Relaxed structures from a DFT study of Mn at the coincidence interface of Cu(111) with Si-terminated 3C-SiC(111)

They can include metastable forms and reference structures, such as a clean host or a free molecule. Learned potentials proposed many of the starting structures, and made any amorphous part.

A periodic cell (C36Cu90MnSi36, net moment 3.8 μB), relaxed in r2SCAN with the first 31 atoms held:
163
Lattice="8.8487 2.1895 0 -6.3205 6.5684 0 0 0 24.6907" pbc="T T T"
Si -6.311 6.565 21.035
Si -2.102 2.193 21.056
Si 0.854 2.906 21.062
Si 3.801 3.646 21.059
Si -4.214 4.379 21.062
Si -1.255 5.106 21.078
Si 1.691 5.828 21.056
Si -3.354 7.295 21.056
Si -0.404 8.031 21.062
C 4.23 1.941 21.624
C 2.111 4.128 21.624
C 5.064 4.869 21.624
C 1.278 1.195 21.674
C 7.186 2.686 21.674
C -0.829 3.401 21.689
C -2.945 5.589 21.689
C 0.008 6.327 21.689
C 2.941 7.057 21.674
Cu 1.317 2.078 23.549
Cu -1.25 2.238 23.498
Cu 6.401 2.279 23.549
Cu -0.014 4.308 23.487
Cu -2.566 4.429 23.487
Cu -3.741 6.535 23.498
Cu 1.226 6.544 23.498
Cu -6.311 6.565 23.499
Cu -1.185 6.579 23.487
Cu 3.686 6.581 23.549
Cu 3.895 2.175 23.578
Cu 2.481 4.3 23.578
Cu 5.029 4.463 23.578
Cu 0.016 1.437 0.902
Cu 2.58 1.444 0.908
Cu 5.122 1.443 0.901
Cu -1.255 3.636 0.878
Cu 1.279 3.604 0.903
Cu 3.824 3.632 0.92
Cu 6.344 3.648 0.909
Cu -5.019 5.839 0.9
Cu -2.481 5.841 0.875
Cu 0.041 5.799 0.877
Cu 2.552 5.804 0.91
Cu 5.074 5.851 0.905
Cu 1.31 7.999 0.899
Cu -1.205 5.078 2.95
Cu 1.325 0.702 2.966
Cu -2.476 2.895 2.964
Cu 0.048 2.885 2.961
Cu 2.586 2.885 2.975
Cu 5.119 2.889 2.974
Cu 7.642 2.887 2.966
Cu -3.73 5.092 2.96
Cu 1.321 5.069 2.964
Cu 3.85 5.082 2.975
Cu -2.456 7.269 2.96
Cu 0.07 7.26 2.958
Cu 2.591 7.268 2.964
Cu -1.187 2.148 5.027
Cu 1.345 2.142 5.027
Cu 3.881 2.144 5.026
Cu 6.407 2.142 5.026
Cu -2.443 4.338 5.026
Cu 0.082 4.329 5.027
Cu 2.612 4.325 5.029
Cu 5.136 4.337 5.03
Cu -6.234 6.524 5.02
Cu -3.697 6.531 5.022
Cu -1.17 6.523 5.026
Cu 1.354 6.515 5.022
Cu 3.88 6.527 5.023
Cu 0.104 1.399 7.076
Cu 2.65 1.405 7.09
Cu 5.172 1.406 7.097
Cu -1.16 3.59 7.098
Cu 1.375 3.576 7.095
Cu 3.901 3.584 7.104
Cu 6.42 3.595 7.086
Cu -4.938 5.786 7.066
Cu -2.407 5.785 7.09
Cu 0.116 5.771 7.092
Cu 2.641 5.766 7.079
Cu 5.16 5.782 7.094
Cu 1.377 7.962 7.066
Cu 1.403 0.668 9.119
Cu 7.706 2.843 9.111
Cu 1.403 5.005 9.148
Cu -3.649 5.056 9.135
Cu 0.152 7.214 9.139
Cu 2.677 7.22 9.1
Cu 0.117 2.831 9.152
Cu 2.673 2.836 9.192
Cu -2.416 2.861 9.162
Cu 5.194 2.856 9.183
Cu -1.119 5.028 9.169
Cu 3.921 5.028 9.167
Cu -2.368 7.23 9.168
Cu -6.183 6.49 11.122
Cu 6.504 2.042 11.215
Cu -1.177 2.084 11.205
Cu 1.356 2.127 11.237
Cu 1.483 6.44 11.163
Cu -3.662 6.521 11.199
Cu 3.999 6.516 11.181
Cu -2.36 4.336 11.263
Cu 0.163 4.26 11.272
Cu 2.706 4.309 11.315
Cu 5.232 4.324 11.329
Cu -1.058 6.423 11.256
Mn 3.985 2.072 11.435
Si 8.827 2.198 13.445
Si 0.832 2.947 13.449
Si 6.735 4.38 13.446
Si -1.276 5.116 13.432
Si 1.684 5.851 13.447
Si -0.432 8.017 13.447
Si 2.899 0.724 13.461
Si 3.782 3.702 13.483
Si -4.205 4.396 13.451
C 1.234 1.233 14.114
C 4.189 1.96 14.061
C 7.143 2.676 14.108
C -0.856 3.416 14.111
C 2.093 4.157 14.128
C 5.06 4.887 14.125
C -2.953 5.609 14.121
C -0.009 6.325 14.109
C 2.949 7.067 14.106
Si 1.25 1.226 16.004
Si 4.202 1.955 15.995
Si 7.155 2.677 16.001
Si -0.85 3.413 16.008
Si 2.101 4.149 16.018
Si 5.055 4.876 16.018
Si -2.954 5.604 16.01
Si -0.004 6.329 16.004
Si 2.948 7.062 16
C -0.433 1.708 16.63
C 2.521 2.438 16.626
C 5.47 3.165 16.625
C -2.531 3.903 16.642
C 0.414 4.628 16.64
C 3.369 5.362 16.637
C -4.64 6.092 16.629
C -1.688 6.823 16.628
C 1.261 7.545 16.627
Si -0.423 1.705 18.522
Si 2.531 2.433 18.528
Si 5.477 3.164 18.528
Si -2.528 3.899 18.538
Si 0.42 4.622 18.537
Si 3.371 5.356 18.532
Si -4.634 6.085 18.522
Si -1.681 6.818 18.532
Si 1.265 7.542 18.52
C 0.001 0.001 19.142
C 3.793 3.651 19.144
C 5.909 1.463 19.152
C -2.102 2.193 19.15
C 0.842 2.913 19.152
C -4.216 4.387 19.155
C -1.262 5.113 19.168
C 1.683 5.844 19.152
C -3.37 7.295 19.15

A periodic cell (C36Cu90MnSi36, net moment 3.9 μB), relaxed in r2SCAN with the first 31 atoms held:
163
Lattice="8.8487 2.1895 0 -6.3205 6.5684 0 0 0 24.6907" pbc="T T T"
Si -6.311 6.565 21.035
Si -2.102 2.193 21.056
Si 0.854 2.906 21.062
Si 3.801 3.646 21.059
Si -4.214 4.379 21.062
Si -1.255 5.106 21.078
Si 1.691 5.828 21.056
Si -3.354 7.295 21.056
Si -0.404 8.031 21.062
C 4.23 1.941 21.624
C 2.111 4.128 21.624
C 5.064 4.869 21.624
C 1.278 1.195 21.674
C 7.186 2.686 21.674
C -0.829 3.401 21.689
C -2.945 5.589 21.689
C 0.008 6.327 21.689
C 2.941 7.057 21.674
Cu 1.317 2.078 23.549
Cu -1.25 2.238 23.498
Cu 6.401 2.279 23.549
Cu -0.014 4.308 23.487
Cu -2.566 4.429 23.487
Cu -3.741 6.535 23.498
Cu 1.226 6.544 23.498
Cu -6.311 6.565 23.499
Cu -1.185 6.579 23.487
Cu 3.686 6.581 23.549
Cu 3.895 2.175 23.578
Cu 2.481 4.3 23.578
Cu 5.029 4.463 23.578
Cu 0.003 1.401 0.901
Cu 2.567 1.407 0.907
Cu 5.109 1.408 0.9
Cu -1.267 3.601 0.878
Cu 1.267 3.567 0.901
Cu 3.812 3.597 0.917
Cu 6.33 3.613 0.913
Cu -5.031 5.803 0.903
Cu -2.493 5.804 0.878
Cu 0.029 5.764 0.874
Cu 2.542 5.77 0.91
Cu 5.063 5.816 0.908
Cu 1.298 7.964 0.899
Cu 1.302 0.632 2.967
Cu -2.499 2.827 2.968
Cu 0.024 2.813 2.961
Cu 2.561 2.814 2.973
Cu 5.093 2.819 2.974
Cu 7.619 2.817 2.966
Cu -3.753 5.023 2.964
Cu -1.228 5.008 2.951
Cu 1.295 4.998 2.958
Cu 3.826 5.012 2.972
Cu -2.481 7.199 2.96
Cu 0.044 7.191 2.954
Cu 2.566 7.198 2.965
Cu -1.222 2.042 5.031
Cu 1.31 2.038 5.027
Cu 3.843 2.04 5.028
Cu 6.369 2.039 5.022
Cu -2.478 4.237 5.031
Cu 0.047 4.222 5.026
Cu 2.575 4.223 5.023
Cu 5.1 4.234 5.029
Cu -3.732 6.428 5.028
Cu -1.207 6.418 5.026
Cu 1.314 6.411 5.015
Cu 3.844 6.421 5.019
Cu 2.58 8.611 5.021
Cu 0.061 1.261 7.082
Cu 2.599 1.269 7.1
Cu 5.123 1.267 7.093
Cu 1.326 3.436 7.094
Cu -1.205 3.45 7.104
Cu 3.849 3.452 7.096
Cu 6.371 3.458 7.085
Cu -4.984 5.644 7.063
Cu 0.067 5.628 7.085
Cu 2.589 5.631 7.071
Cu 5.114 5.647 7.093
Cu -2.454 5.651 7.106
Cu 1.328 7.826 7.057
Cu 1.351 0.474 9.123
Cu 7.639 2.673 9.107
Cu 1.342 4.831 9.143
Cu -3.699 4.88 9.145
Cu 0.092 7.037 9.12
Cu 2.612 7.051 9.092
Cu -2.479 2.688 9.161
Cu 0.069 2.653 9.173
Cu 2.608 2.671 9.198
Cu 5.122 2.69 9.161
Cu -1.176 4.854 9.179
Cu 3.856 4.873 9.156
Cu -2.429 7.075 9.182
Cu 1.404 6.243 11.147
Cu 2.553 8.458 11.123
Cu 6.372 1.845 11.168
Cu -1.278 1.887 11.197
Cu -1.136 6.241 11.246
Cu -3.667 6.276 11.236
Cu 3.926 6.338 11.186
Cu -2.425 4.096 11.29
Cu 0.1 4.062 11.278
Cu 2.647 4.111 11.313
Cu 5.116 4.097 11.289
Mn 1.319 1.813 11.355
Cu 3.906 1.895 11.382
Si -0.012 0.059 13.432
Si -2.106 2.235 13.44
Si -4.199 4.425 13.439
Si -1.27 5.152 13.439
Si 1.705 5.894 13.449
Si 2.949 0.776 13.459
Si 5.896 1.486 13.451
Si 0.824 3.039 13.493
Si 3.8 3.686 13.465
C 1.255 1.292 14.069
C 4.217 1.982 14.119
C 7.157 2.717 14.102
C -0.864 3.462 14.136
C 2.123 4.201 14.133
C 5.061 4.909 14.112
C -2.95 5.645 14.114
C 0.007 6.358 14.11
C 2.963 7.116 14.098
Si 1.264 1.263 15.992
Si 4.219 1.975 16.015
Si 7.163 2.706 15.996
Si -0.847 3.445 16.02
Si 2.117 4.178 16.023
Si 5.061 4.897 16.011
Si -2.947 5.632 16.008
Si 0.006 6.353 16.006
Si 2.957 7.094 15.994
C -0.421 1.734 16.622
C 2.532 2.465 16.63
C 5.483 3.192 16.634
C -2.53 3.929 16.643
C 0.426 4.652 16.643
C 3.379 5.393 16.637
C -4.633 6.126 16.619
C -1.678 6.84 16.639
C 1.27 7.572 16.624
Si -0.415 1.72 18.52
Si 2.535 2.448 18.53
Si 5.485 3.181 18.53
Si -2.526 3.913 18.539
Si 0.427 4.637 18.539
Si 3.377 5.373 18.532
Si -4.629 6.103 18.518
Si -1.675 6.828 18.537
Si 1.27 7.558 18.519
C 0.006 0.015 19.141
C 3.798 3.665 19.143
C 2.956 0.739 19.15
C 5.913 1.476 19.154
C -2.095 2.207 19.15
C 0.847 2.926 19.153
C -4.213 4.404 19.155
C -1.257 5.123 19.171
C 1.688 5.858 19.153

A periodic cell (C36Cu90MnSi36, net moment 4 μB), relaxed in r2SCAN with the first 31 atoms held:
163
Lattice="8.8487 2.1895 0 -6.3205 6.5684 0 0 0 24.6907" pbc="T T T"
Si -6.311 6.565 21.035
Si -2.102 2.193 21.056
Si 0.854 2.906 21.062
Si 3.801 3.646 21.059
Si -4.214 4.379 21.062
Si -1.255 5.106 21.078
Si 1.691 5.828 21.056
Si -3.354 7.295 21.056
Si -0.404 8.031 21.062
C 4.23 1.941 21.624
C 2.111 4.128 21.624
C 5.064 4.869 21.624
C 1.278 1.195 21.674
C 7.186 2.686 21.674
C -0.829 3.401 21.689
C -2.945 5.589 21.689
C 0.008 6.327 21.689
C 2.941 7.057 21.674
Cu 1.317 2.078 23.549
Cu -1.25 2.238 23.498
Cu 6.401 2.279 23.549
Cu -0.014 4.308 23.487
Cu -2.566 4.429 23.487
Cu -3.741 6.535 23.498
Cu 1.226 6.544 23.498
Cu -6.311 6.565 23.499
Cu -1.185 6.579 23.487
Cu 3.686 6.581 23.549
Cu 3.895 2.175 23.578
Cu 2.481 4.3 23.578
Cu 5.029 4.463 23.578
Cu -0.008 1.453 0.897
Cu 2.558 1.46 0.908
Cu 5.1 1.457 0.902
Cu 1.257 3.618 0.901
Cu 3.802 3.647 0.92
Cu -1.279 3.65 0.875
Cu 6.319 3.663 0.909
Cu 0.019 5.813 0.874
Cu 2.53 5.82 0.908
Cu -5.041 5.856 0.897
Cu -2.502 5.856 0.874
Cu 5.05 5.867 0.902
Cu 1.287 8.013 0.897
Cu -1.249 5.107 2.945
Cu 1.277 0.735 2.958
Cu -2.523 2.926 2.959
Cu 0.001 2.914 2.957
Cu 2.542 2.914 2.975
Cu 5.075 2.918 2.974
Cu 7.596 2.913 2.958
Cu -3.774 5.122 2.956
Cu 1.278 5.097 2.959
Cu 3.805 5.111 2.974
Cu -2.502 7.3 2.958
Cu 0.026 7.288 2.955
Cu 2.55 7.298 2.958
Cu -1.258 2.183 5.011
Cu 1.275 2.19 5.023
Cu 3.816 2.189 5.03
Cu 6.341 2.181 5.023
Cu -2.512 4.382 5.018
Cu 0.016 4.373 5.019
Cu 2.546 4.37 5.03
Cu 5.07 4.379 5.03
Cu -6.302 6.567 5.012
Cu -3.772 6.58 5.009
Cu -1.238 6.566 5.018
Cu 1.295 6.559 5.01
Cu 3.817 6.57 5.021
Cu 0.012 1.453 7.061
Cu 2.553 1.47 7.081
Cu 5.086 1.456 7.097
Cu -1.251 3.634 7.073
Cu 1.282 3.64 7.098
Cu 3.814 3.644 7.109
Cu 6.329 3.642 7.082
Cu -5.031 5.844 7.06
Cu -2.512 5.85 7.072
Cu 0.039 5.834 7.072
Cu 2.561 5.824 7.08
Cu 5.076 5.841 7.098
Cu 1.294 8.018 7.06
Cu 1.292 0.732 9.107
Cu 0.025 2.886 9.146
Cu 7.602 2.915 9.107
Cu -3.79 5.121 9.144
Cu 0.052 7.308 9.145
Cu 2.559 7.288 9.105
Cu -2.536 2.901 9.161
Cu 2.559 2.919 9.184
Cu 5.075 2.917 9.184
Mn -1.237 5.105 9.185
Cu 1.32 5.083 9.159
Cu 3.82 5.098 9.182
Cu -2.498 7.331 9.16
Cu -6.297 6.565 11.119
Cu 6.345 2.131 11.218
Cu -1.301 2.158 11.187
Cu 1.243 2.214 11.218
Cu 1.347 6.523 11.183
Cu -3.76 6.636 11.183
Cu 3.868 6.592 11.212
Cu 0.02 4.349 11.303
Cu -2.52 4.399 11.302
Cu -1.21 6.572 11.302
Cu 3.807 2.194 11.358
Cu 2.569 4.382 11.352
Cu 5.083 4.363 11.357
Si 2.945 0.736 13.448
Si 6.75 4.361 13.448
Si -1.255 5.106 13.446
Si 1.709 5.842 13.448
Si -6.312 6.566 13.444
Si 0.843 2.936 13.453
Si 3.802 3.647 13.476
Si -4.184 4.374 13.453
Si -0.425 8.009 13.453
C 1.264 1.224 14.106
C 4.217 1.941 14.118
C 7.167 2.66 14.106
C -0.844 3.403 14.112
C 2.116 4.14 14.118
C 5.071 4.86 14.118
C -2.936 5.602 14.112
C 0.014 6.313 14.112
C 2.972 7.055 14.106
Si 1.269 1.219 16
Si 4.219 1.944 16.016
Si 7.17 2.667 16
Si -0.838 3.403 16.009
Si 2.118 4.136 16.016
Si 5.067 4.86 16.016
Si -2.939 5.596 16.009
Si 0.011 6.319 16.009
Si 2.965 7.053 16
C -0.417 1.698 16.627
C 2.534 2.43 16.636
C 5.488 3.157 16.636
C -2.521 3.893 16.638
C 0.429 4.617 16.638
C 3.382 5.352 16.636
C -4.625 6.084 16.627
C -1.673 6.809 16.638
C 1.277 7.536 16.627
Si -0.414 1.7 18.521
Si 2.537 2.428 18.532
Si 5.488 3.16 18.532
Si -2.522 3.893 18.537
Si 0.429 4.616 18.537
Si 3.379 5.35 18.532
Si -4.625 6.08 18.521
Si -1.673 6.809 18.537
Si 1.274 7.537 18.521
C 3.801 3.646 19.146
C -6.312 6.565 19.142
C -2.093 2.189 19.152
C 0.848 2.908 19.155
C -4.21 4.383 19.154
C -1.255 5.106 19.169
C 1.69 5.838 19.152
C -3.362 7.29 19.152
C -0.404 8.026 19.155

A periodic cell (C36Cu90MnSi36, net moment 4.1 μB), relaxed in r2SCAN with the first 31 atoms held:
163
Lattice="8.8487 2.1895 0 -6.3205 6.5684 0 0 0 24.6907" pbc="T T T"
Si -6.311 6.565 21.035
Si -2.102 2.193 21.056
Si 0.854 2.906 21.062
Si 3.801 3.646 21.059
Si -4.214 4.379 21.062
Si -1.255 5.106 21.078
Si 1.691 5.828 21.056
Si -3.354 7.295 21.056
Si -0.404 8.031 21.062
C 4.23 1.941 21.624
C 2.111 4.128 21.624
C 5.064 4.869 21.624
C 1.278 1.195 21.674
C 7.186 2.686 21.674
C -0.829 3.401 21.689
C -2.945 5.589 21.689
C 0.008 6.327 21.689
C 2.941 7.057 21.674
Cu 1.317 2.078 23.549
Cu -1.25 2.238 23.498
Cu 6.401 2.279 23.549
Cu -0.014 4.308 23.487
Cu -2.566 4.429 23.487
Cu -3.741 6.535 23.498
Cu 1.226 6.544 23.498
Cu -6.311 6.565 23.499
Cu -1.185 6.579 23.487
Cu 3.686 6.581 23.549
Cu 3.895 2.175 23.578
Cu 2.481 4.3 23.578
Cu 5.029 4.463 23.578
Cu -0.017 1.437 0.897
Cu 2.549 1.443 0.908
Cu 5.09 1.441 0.902
Cu -1.287 3.635 0.876
Cu 1.248 3.603 0.9
Cu 3.793 3.633 0.918
Cu 6.311 3.648 0.909
Cu -5.051 5.839 0.9
Cu -2.511 5.84 0.875
Cu 0.01 5.798 0.874
Cu 2.521 5.804 0.905
Cu 5.041 5.851 0.903
Cu 1.277 7.999 0.899
Cu -1.267 5.078 2.947
Cu 1.261 0.703 2.96
Cu -2.539 2.897 2.961
Cu -0.014 2.884 2.956
Cu 2.525 2.884 2.971
Cu 5.057 2.888 2.971
Cu 7.58 2.887 2.962
Cu -3.791 5.093 2.958
Cu 1.259 5.067 2.956
Cu 3.787 5.082 2.972
Cu -2.519 7.269 2.961
Cu 0.007 7.259 2.956
Cu 2.528 7.266 2.958
Cu -1.282 2.147 5.019
Cu 1.253 2.142 5.02
Cu 3.791 2.145 5.027
Cu 6.315 2.141 5.021
Cu -2.536 4.34 5.024
Cu -0.01 4.328 5.019
Cu 2.521 4.326 5.022
Cu 5.043 4.337 5.026
Cu -3.794 6.533 5.018
Cu -1.264 6.522 5.024
Cu 1.261 6.511 5.014
Cu 3.789 6.528 5.016
Cu 2.521 8.709 5.01
Cu -0.02 1.391 7.055
Cu 2.526 1.41 7.088
Cu 5.053 1.404 7.095
Cu -1.281 3.59 7.088
Cu 1.254 3.576 7.084
Cu 3.78 3.589 7.103
Cu 6.298 3.595 7.078
Cu -5.062 5.786 7.064
Cu -2.536 5.791 7.087
Cu -0.007 5.766 7.082
Cu 2.524 5.768 7.069
Cu 5.039 5.786 7.09
Cu 1.255 7.955 7.056
Cu 1.254 0.67 9.107
Cu -0.027 2.815 9.126
Cu 7.551 2.826 9.092
Cu -2.564 2.861 9.15
Cu 1.263 5.005 9.136
Cu -3.806 5.064 9.14
Cu 0.003 7.196 9.135
Cu 2.527 7.219 9.099
Cu 2.52 2.847 9.186
Cu 5.043 2.856 9.172
Cu -1.288 5.037 9.157
Cu 3.777 5.039 9.167
Cu -2.52 7.247 9.165
Cu 2.508 8.692 11.111
Cu -1.369 2.039 11.159
Cu 6.286 2.014 11.184
Cu 1.218 2.111 11.239
Cu -3.81 6.546 11.199
Cu 1.318 6.458 11.174
Cu 3.816 6.526 11.208
Cu -2.596 4.311 11.265
Mn -0.052 4.251 11.278
Cu 2.557 4.307 11.336
Cu 5.038 4.273 11.319
Cu -1.287 6.469 11.27
Cu 3.768 2.108 11.356
Si 0.011 0.006 13.438
Si 2.948 0.745 13.449
Si -2.088 2.194 13.434
Si -4.182 4.387 13.444
Si 0.87 2.934 13.475
Si 3.814 3.658 13.468
Si -1.27 5.146 13.462
Si 1.705 5.846 13.451
Si -0.416 8.019 13.45
C 1.269 1.226 14.114
C 4.224 1.95 14.113
C 7.173 2.679 14.098
C -0.83 3.427 14.095
C 2.131 4.148 14.126
C 5.082 4.875 14.11
C -2.945 5.615 14.123
C 0.019 6.331 14.126
C 2.973 7.062 14.1
Si 1.274 1.225 16.006
Si 4.224 1.951 16.013
Si 7.174 2.68 15.995
Si -0.827 3.419 16.004
Si 2.127 4.144 16.02
Si 5.074 4.87 16.009
Si -2.939 5.607 16.014
Si 0.017 6.331 16.015
Si 2.968 7.061 15.998
C -0.413 1.711 16.622
C 2.54 2.437 16.637
C 5.492 3.166 16.632
C -2.513 3.902 16.634
C 0.437 4.627 16.64
C 3.39 5.361 16.635
C -4.625 6.091 16.631
C -1.67 6.817 16.641
C 1.282 7.549 16.628
Si -0.412 1.707 18.52
Si 2.541 2.433 18.533
Si 5.49 3.166 18.53
Si -2.517 3.897 18.535
Si 0.433 4.621 18.538
Si 3.383 5.355 18.532
Si -4.624 6.085 18.523
Si -1.67 6.815 18.538
Si 1.277 7.544 18.521
C 0.011 0.003 19.142
C 3.804 3.651 19.145
C -2.091 2.193 19.151
C 0.851 2.913 19.154
C -4.206 4.387 19.154
C -1.252 5.11 19.169
C 1.693 5.844 19.151
C -3.36 7.294 19.153
C -0.402 8.031 19.154

A periodic cell (C36Cu90MnSi36, net moment 4.3 μB), relaxed in r2SCAN with the first 31 atoms held:
163
Lattice="8.8487 2.1895 0 -6.3205 6.5684 0 0 0 24.6907" pbc="T T T"
Si -6.311 6.565 21.035
Si -2.102 2.193 21.056
Si 0.854 2.906 21.062
Si 3.801 3.646 21.059
Si -4.214 4.379 21.062
Si -1.255 5.106 21.078
Si 1.691 5.828 21.056
Si -3.354 7.295 21.056
Si -0.404 8.031 21.062
C 4.23 1.941 21.624
C 2.111 4.128 21.624
C 5.064 4.869 21.624
C 1.278 1.195 21.674
C 7.186 2.686 21.674
C -0.829 3.401 21.689
C -2.945 5.589 21.689
C 0.008 6.327 21.689
C 2.941 7.057 21.674
Cu 1.317 2.078 23.549
Cu -1.25 2.238 23.498
Cu 6.401 2.279 23.549
Cu -0.014 4.308 23.487
Cu -2.566 4.429 23.487
Cu -3.741 6.535 23.498
Cu 1.226 6.544 23.498
Cu -6.311 6.565 23.499
Cu -1.185 6.579 23.487
Cu 3.686 6.581 23.549
Cu 3.895 2.175 23.578
Cu 2.481 4.3 23.578
Cu 5.029 4.463 23.578
Cu -0.005 1.441 0.899
Cu 2.559 1.447 0.907
Cu 5.101 1.446 0.902
Cu -1.276 3.64 0.874
Cu 1.258 3.607 0.901
Cu 3.804 3.637 0.918
Cu 6.322 3.652 0.909
Cu -5.041 5.843 0.9
Cu -2.502 5.844 0.874
Cu 0.021 5.803 0.875
Cu 2.531 5.809 0.907
Cu 5.052 5.855 0.901
Cu 1.289 8.003 0.9
Cu -1.248 5.087 2.945
Cu 1.283 0.709 2.963
Cu -2.516 2.905 2.958
Cu 0.007 2.893 2.958
Cu 2.545 2.892 2.97
Cu 5.079 2.895 2.971
Cu 7.601 2.895 2.963
Cu -3.772 5.096 2.955
Cu 1.279 5.076 2.959
Cu 3.808 5.09 2.971
Cu -2.499 7.276 2.958
Cu 0.028 7.267 2.958
Cu 2.549 7.275 2.963
Cu -1.248 2.16 5.022
Cu 1.284 2.154 5.02
Cu 3.82 2.155 5.022
Cu 6.346 2.153 5.022
Cu -2.505 4.349 5.023
Cu 0.017 4.343 5.02
Cu 2.55 4.337 5.022
Cu 5.08 4.349 5.018
Cu -3.762 6.534 5.014
Cu -1.236 6.534 5.025
Cu 1.29 6.523 5.021
Cu 3.816 6.534 5.021
Cu 2.552 8.723 5.017
Cu 0.025 1.413 7.067
Cu 2.566 1.409 7.075
Cu 5.09 1.422 7.093
Cu -1.245 3.606 7.094
Cu 1.286 3.594 7.085
Cu 3.829 3.606 7.089
Cu 6.344 3.611 7.078
Cu -5.024 5.792 7.062
Cu -2.493 5.795 7.093
Cu 0.026 5.786 7.09
Cu 2.555 5.774 7.08
Cu 5.079 5.799 7.088
Cu 1.296 7.974 7.061
Cu 1.289 0.658 9.111
Cu -0.01 2.836 9.149
Cu 7.607 2.852 9.103
Cu -3.751 5.081 9.143
Cu 0.053 7.23 9.137
Cu 2.566 7.23 9.103
Cu -2.531 2.879 9.156
Mn 2.575 2.853 9.237
Cu 5.118 2.876 9.172
Cu -1.227 5.037 9.178
Cu 1.279 5.039 9.155
Cu 3.821 5.079 9.171
Cu -2.441 7.234 9.162
Cu 2.54 8.695 11.12
Cu 6.341 2.048 11.199
Cu -1.324 2.089 11.186
Cu 1.361 6.467 11.178
Cu 3.88 6.545 11.206
Cu -3.759 6.581 11.187
Cu 1.206 2.118 11.273
Cu -2.503 4.339 11.275
Cu 0.015 4.282 11.27
Cu 5.068 4.298 11.322
Cu -1.197 6.467 11.267
Cu 3.838 2.108 11.421
Cu 2.556 4.328 11.398
Si 0.004 0.012 13.442
Si -2.099 2.186 13.444
Si -4.185 4.388 13.448
Si -1.256 5.116 13.43
Si 1.709 5.859 13.45
Si -0.422 8.013 13.448
Si 2.939 0.739 13.457
Si 0.837 2.955 13.469
Si 3.807 3.66 13.484
C 1.261 1.238 14.106
C 4.216 1.948 14.11
C 7.164 2.672 14.104
C -0.848 3.417 14.117
C 2.118 4.152 14.117
C 5.072 4.874 14.117
C -2.936 5.61 14.113
C 0.013 6.322 14.111
C 2.972 7.07 14.106
Si 1.268 1.228 16.003
Si 4.219 1.95 16.015
Si 7.168 2.675 15.998
Si -0.84 3.412 16.01
Si 2.118 4.145 16.018
Si 5.067 4.87 16.015
Si -2.94 5.604 16.008
Si 0.01 6.327 16.005
Si 2.964 7.063 15.999
C -0.418 1.706 16.627
C 2.534 2.438 16.634
C 5.486 3.165 16.633
C -2.522 3.901 16.64
C 0.428 4.624 16.638
C 3.381 5.361 16.635
C -4.626 6.093 16.627
C -1.674 6.816 16.637
C 1.275 7.544 16.626
Si -0.415 1.704 18.521
Si 2.537 2.433 18.532
Si 5.487 3.165 18.531
Si -2.522 3.897 18.537
Si 0.429 4.62 18.537
Si 3.378 5.355 18.532
Si -4.626 6.085 18.521
Si -1.673 6.814 18.536
Si 1.273 7.542 18.52
C 3.801 3.651 19.145
C -6.312 6.569 19.142
C -2.094 2.193 19.151
C 0.848 2.912 19.154
C -4.21 4.387 19.155
C -1.255 5.11 19.169
C 1.69 5.843 19.152
C -3.362 7.294 19.152
C -0.405 8.03 19.154
